Relaxed structures: Mn6ZnGeN2

One point defect at a time was put into Mn6ZnGeN2: N vacancy; N-on-Zn antisite; Zn-on-Ge antisite. The perfect cell has 40 atoms. Its lattice was held, and the atoms relaxed.

Mn6ZnGeN2 (P4/mmm), spin-polarized, relaxed in r2SCAN:
{"group": "P4/mmm", "cell": {"a": 3.998, "c": 7.932}, "sites": [["Ge", "1d", 0.5, 0.5, 0.5], ["Mn", "1a", 0, 0, 0], ["Mn", "1b", 0, 0, 0.5], ["Mn", "4i", 0, 0.5, 0.2476], ["N", "2g", 0, 0, 0.2481], ["Zn", "1c", 0.5, 0.5, 0]]}

A neutral N vacancy in Mn6ZnGeN2 (P4/mmm), 40-atom cell, spin-polarized, relaxed in r2SCAN:
{"group": "I4mm", "cell": {"a": 7.997, "c": 15.864}, "sites": [["Ge", "8c", 0.2452, 0.2452, 0.2472], ["Mn", "2a", 0, 0, 0.0042], ["Mn", "2a", 0, 0, 0.2453], ["Mn", "2a", 0, 0, 0.5005], ["Mn", "2a", 0, 0, 0.7505], ["Mn", "4b", 0, 0.5, 0.0002], ["Mn", "4b", 0, 0.5, 0.2487], ["Mn", "8d", 0, 0.2429, 0.1261], ["Mn", "8d", 0, 0.2495, 0.8769], ["Mn", "8d", 0, 0.2498, 0.3768], ["Mn", "8d", 0, 0.251, 0.6231], ["N", "2a", 0, 0, 0.3758], ["N", "2a", 0, 0, 0.625], ["N", "2a", 0, 0, 0.8756], ["N", "4b", 0, 0.5, 0.1234], ["N", "4b", 0, 0.5, 0.3752], ["Zn", "8c", 0.2474, 0.2474, 0.0011]]}

A neutral N vacancy in Mn6ZnGeN2 (P4/mmm), 40-atom cell, spin-polarized, relaxed in PBEsol:
{"group": "I4mm", "cell": {"a": 7.438, "c": 14.893}, "sites": [["Ge", "8c", 0.247, 0.247, 0.2485], ["Mn", "2a", 0, 0, 0.0111], ["Mn", "2a", 0, 0, 0.2472], ["Mn", "2a", 0, 0, 0.4994], ["Mn", "2a", 0, 0, 0.7525], ["Mn", "4b", 0, 0.5, 0.0001], ["Mn", "4b", 0, 0.5, 0.2497], ["Mn", "8d", 0, 0.242, 0.1269], ["Mn", "8d", 0, 0.2494, 0.8701], ["Mn", "8d", 0, 0.25, 0.6302], ["Mn", "8d", 0, 0.25, 0.3694], ["N", "2a", 0, 0, 0.3749], ["N", "2a", 0, 0, 0.6253], ["N", "2a", 0, 0, 0.8838], ["N", "4b", 0, 0.5, 0.124], ["N", "4b", 0, 0.5, 0.3762], ["Zn", "8c", 0.2494, 0.2494, 0.0004]]}

A neutral N-on-Zn antisite in Mn6ZnGeN2 (P4/mmm), 40-atom cell, spin-polarized, relaxed in r2SCAN (doubtful: the cell's symmetry or starting geometry may have kept it from a lower structure):
{"group": "I4/mmm", "cell": {"a": 7.997, "c": 15.864}, "sites": [["Ge", "4d", 0, 0.5, 0.25], ["Ge", "4e", 0, 0, 0.2503], ["Mn", "8f", 0.25, 0.25, 0.25], ["Mn", "8h", 0.1799, 0.1799, 0.5], ["Mn", "16n", 0, 0.2456, 0.1093], ["Mn", "16n", 0, 0.27, 0.3647], ["N", "2b", 0, 0, 0.5], ["N", "16m", 0.2478, 0.2478, 0.3776], ["Zn", "2a", 0, 0, 0], ["Zn", "4c", 0, 0.5, 0]]}

A neutral N-on-Zn antisite in Mn6ZnGeN2 (P4/mmm), 40-atom cell, spin-polarized, relaxed in PBEsol:
{"group": "I4/mmm", "cell": {"a": 7.438, "c": 14.893}, "sites": [["Ge", "4d", 0, 0.5, 0.25], ["Ge", "4e", 0, 0, 0.2477], ["Mn", "8f", 0.25, 0.25, 0.25], ["Mn", "8h", 0.179, 0.179, 0.5], ["Mn", "16n", 0, 0.2482, 0.1284], ["Mn", "16n", 0, 0.2578, 0.3617], ["N", "2b", 0, 0, 0.5], ["N", "16m", 0.2488, 0.2488, 0.3815], ["Zn", "2a", 0, 0, 0], ["Zn", "4c", 0, 0.5, 0]]}

A neutral Zn-on-Ge antisite in Mn6ZnGeN2 (P4/mmm), 40-atom cell, spin-polarized, relaxed in r2SCAN:
{"group": "I4/mmm", "cell": {"a": 7.997, "c": 15.864}, "sites": [["Ge", "2a", 0, 0, 0], ["Ge", "4c", 0, 0.5, 0], ["Mn", "8f", 0.25, 0.25, 0.25], ["Mn", "8h", 0.2485, 0.2485, 0.5], ["Mn", "16n", 0, 0.2488, 0.3741], ["Mn", "16n", 0, 0.2494, 0.1266], ["N", "16m", 0.2495, 0.2495, 0.3742], ["Zn", "2b", 0, 0, 0.5], ["Zn", "4d", 0, 0.5, 0.25], ["Zn", "4e", 0, 0, 0.2505]]}

A neutral Zn-on-Ge antisite in Mn6ZnGeN2 (P4/mmm), 40-atom cell, spin-polarized, relaxed in PBEsol:
{"group": "I4/mmm", "cell": {"a": 7.438, "c": 14.893}, "sites": [["Ge", "2a", 0, 0, 0], ["Ge", "4c", 0, 0.5, 0], ["Mn", "8f", 0.25, 0.25, 0.25], ["Mn", "8h", 0.2473, 0.2473, 0], ["Mn", "16n", 0, 0.2494, 0.1217], ["Mn", "16n", 0, 0.2534, 0.3778], ["N", "16m", 0.2494, 0.2494, 0.3741], ["Zn", "2b", 0, 0, 0.5], ["Zn", "4d", 0, 0.5, 0.25], ["Zn", "4e", 0, 0, 0.251]]}
